Relaxed structures: P4/mmm MnPt(110) on Pnma YCuS2(100)

5 cells of MnPt(110) on 3 of YCuS2(100), with [1-10] along [010]; the film is strained by +2.4% and −1.7% in the plane and −0.4% along its normal. The learned potential PET-MAD placed the film on the substrate, for up to three pairs of terminations. DFT then relaxed up to 6 Å on each side of the interface, with the rest of the substrate held and the rest of the film rigid, and the same atoms of each slab alone.

The interface (18 Cu, 30 Mn, 30 Pt, 36 S and 18 Y atoms), relaxed in r2SCAN+rVV10:
132
Lattice="3.9301 0 0 0 18.6875 0 0 0 44.8" pbc="T T F"
S 2.951 4.713 7.099
S 2.951 10.943 7.099
S 2.951 17.172 7.099
Y 0.985 6.043 8.155
Y 0.985 12.272 8.155
Y 0.985 18.501 8.155
Cu 2.96 3.857 9.203
Cu 2.96 10.087 9.203
Cu 2.96 16.316 9.203
S 2.947 1.51 9.306
S 2.947 7.739 9.306
S 2.947 13.968 9.306
Cu 0.983 2.311 10.43
S 0.985 4.642 10.416
Cu 0.983 8.54 10.43
S 0.985 10.871 10.416
Cu 0.983 14.769 10.43
S 0.985 17.1 10.416
Y 2.949 6.207 11.639
Y 2.949 12.437 11.639
Y 2.949 18.666 11.639
S 0.983 1.491 12.572
S 0.983 7.721 12.572
S 0.983 13.95 12.572
S 2.948 4.606 13.803
S 2.948 10.835 13.803
S 2.948 17.064 13.803
Y 0.983 3.086 14.743
Y 0.983 9.316 14.743
Y 0.983 15.545 14.743
Cu 2.948 5.463 15.919
Cu 2.948 11.692 15.919
Cu 2.948 17.921 15.919
S 2.948 1.57 16.023
S 2.948 7.799 16.023
S 2.948 14.028 16.023
S 0.983 4.659 17.051
S 0.983 10.888 17.051
S 0.983 17.117 17.051
Cu 0.983 0.766 17.155
Cu 0.983 6.995 17.155
Cu 0.983 13.224 17.155
Y 2.948 3.143 18.33
Y 2.948 9.372 18.33
Y 2.948 15.601 18.33
S 0.983 1.623 19.271
S 0.983 7.852 19.271
S 0.983 14.082 19.271
S 2.948 4.738 20.501
S 2.948 10.967 20.501
S 2.948 17.196 20.501
Y 0.98 12.463 21.411
Y 0.972 0.067 21.45
Y 0.988 6.256 21.463
S 2.93 14.016 22.543
Cu 2.949 3.856 22.635
Cu 2.948 10.152 22.639
Cu 2.902 16.368 22.584
S 2.964 7.769 22.753
S 2.928 1.498 22.898
Cu 0.954 14.907 23.331
Cu 0.983 8.664 23.635
S 0.914 17.208 23.706
Cu 0.972 2.363 23.845
S 1.004 4.714 23.828
S 0.998 10.99 23.788
Y 2.977 12.567 25.087
Y 2.978 6.209 25.185
Y 2.844 18.34 25.235
S 1.028 14.301 25.492
S 1.122 8.085 25.871
S 0.89 1.477 26.055
Mn 0.754 3.452 27.6
Mn 0.724 10.721 27.665
Mn 0.723 14.405 27.738
Pt 2.714 1.423 27.799
Pt 2.724 5.139 27.835
Mn 0.756 6.855 27.831
Pt 2.68 8.81 27.805
Pt 2.724 16.521 27.755
Mn 0.759 18.183 27.824
Pt 2.695 12.451 27.899
Pt 0.729 1.416 29.747
Mn 2.694 14.466 29.716
Pt 0.739 16.276 29.735
Mn 2.702 3.251 29.77
Pt 0.74 5.088 29.802
Mn 2.691 6.981 29.78
Pt 0.696 8.828 29.768
Mn 2.68 10.661 29.771
Pt 0.726 12.597 29.805
Mn 2.706 18.209 29.766
Pt 2.691 1.379 31.749
Pt 2.693 16.334 31.745
Mn 0.73 18.19 31.745
Mn 0.729 3.237 31.775
Pt 2.693 5.104 31.78
Mn 0.722 6.973 31.769
Pt 2.675 8.838 31.768
Mn 0.718 10.718 31.757
Pt 2.688 12.58 31.765
Mn 0.725 14.458 31.751
Pt 0.723 1.371 33.75
Mn 2.688 3.24 33.75
Pt 0.723 5.109 33.75
Mn 2.688 6.977 33.75
Pt 0.723 8.846 33.75
Mn 2.688 10.715 33.75
Pt 0.723 12.584 33.75
Mn 2.688 14.452 33.75
Pt 0.723 16.321 33.75
Mn 2.688 18.19 33.75
Pt 2.688 1.371 35.74
Mn 0.723 3.24 35.74
Pt 2.688 5.109 35.74
Mn 0.723 6.977 35.74
Pt 2.688 8.846 35.74
Mn 0.723 10.715 35.74
Pt 2.688 12.584 35.74
Mn 0.723 14.452 35.74
Pt 2.688 16.321 35.74
Mn 0.723 18.19 35.74
Pt 0.723 1.371 37.729
Mn 2.688 3.24 37.729
Pt 0.723 5.109 37.729
Mn 2.688 6.977 37.729
Pt 0.723 8.846 37.729
Mn 2.688 10.715 37.729
Pt 0.723 12.584 37.729
Mn 2.688 14.452 37.729
Pt 0.723 16.321 37.729
Mn 2.688 18.19 37.729

The strained slab of P4/mmm MnPt(110) alone (30 Mn and 30 Pt atoms), relaxed in r2SCAN+rVV10:
60
Lattice="3.9301 0 0 0 18.6875 0 0 0 23.04" pbc="T T F"
Mn 0.633 3.187 6.479
Mn 0.633 6.925 6.479
Mn 0.633 10.662 6.479
Mn 0.633 14.4 6.479
Mn 0.633 18.137 6.479
Pt 2.597 1.318 6.637
Pt 2.597 5.056 6.637
Pt 2.597 8.793 6.637
Pt 2.597 12.531 6.637
Pt 2.597 16.268 6.637
Pt 0.632 1.318 8.54
Mn 2.597 3.187 8.522
Pt 0.632 5.056 8.54
Mn 2.597 6.924 8.522
Pt 0.632 8.793 8.54
Mn 2.597 10.662 8.522
Pt 0.632 12.531 8.54
Mn 2.597 14.399 8.522
Pt 0.632 16.268 8.54
Mn 2.597 18.137 8.522
Pt 2.597 1.318 10.521
Mn 0.632 3.187 10.523
Pt 2.597 5.056 10.521
Mn 0.632 6.924 10.523
Pt 2.597 8.793 10.521
Mn 0.632 10.662 10.523
Pt 2.597 12.531 10.521
Mn 0.632 14.399 10.523
Pt 2.597 16.268 10.521
Mn 0.632 18.137 10.523
Pt 0.632 1.318 12.515
Mn 2.598 3.187 12.515
Pt 0.632 5.056 12.515
Mn 2.598 6.924 12.515
Pt 0.632 8.793 12.515
Mn 2.598 10.662 12.515
Pt 0.632 12.53 12.515
Mn 2.598 14.399 12.515
Pt 0.632 16.268 12.515
Mn 2.598 18.137 12.515
Pt 2.598 1.318 14.504
Mn 0.632 3.187 14.504
Pt 2.598 5.056 14.504
Mn 0.632 6.924 14.504
Pt 2.598 8.793 14.504
Mn 0.632 10.662 14.504
Pt 2.598 12.53 14.504
Mn 0.632 14.399 14.504
Pt 2.598 16.268 14.504
Mn 0.632 18.137 14.504
Pt 0.632 1.318 16.493
Mn 2.598 3.187 16.493
Pt 0.632 5.056 16.493
Mn 2.598 6.924 16.493
Pt 0.632 8.793 16.493
Mn 2.598 10.662 16.493
Pt 0.632 12.53 16.493
Mn 2.598 14.399 16.493
Pt 0.632 16.268 16.493
Mn 2.598 18.137 16.493
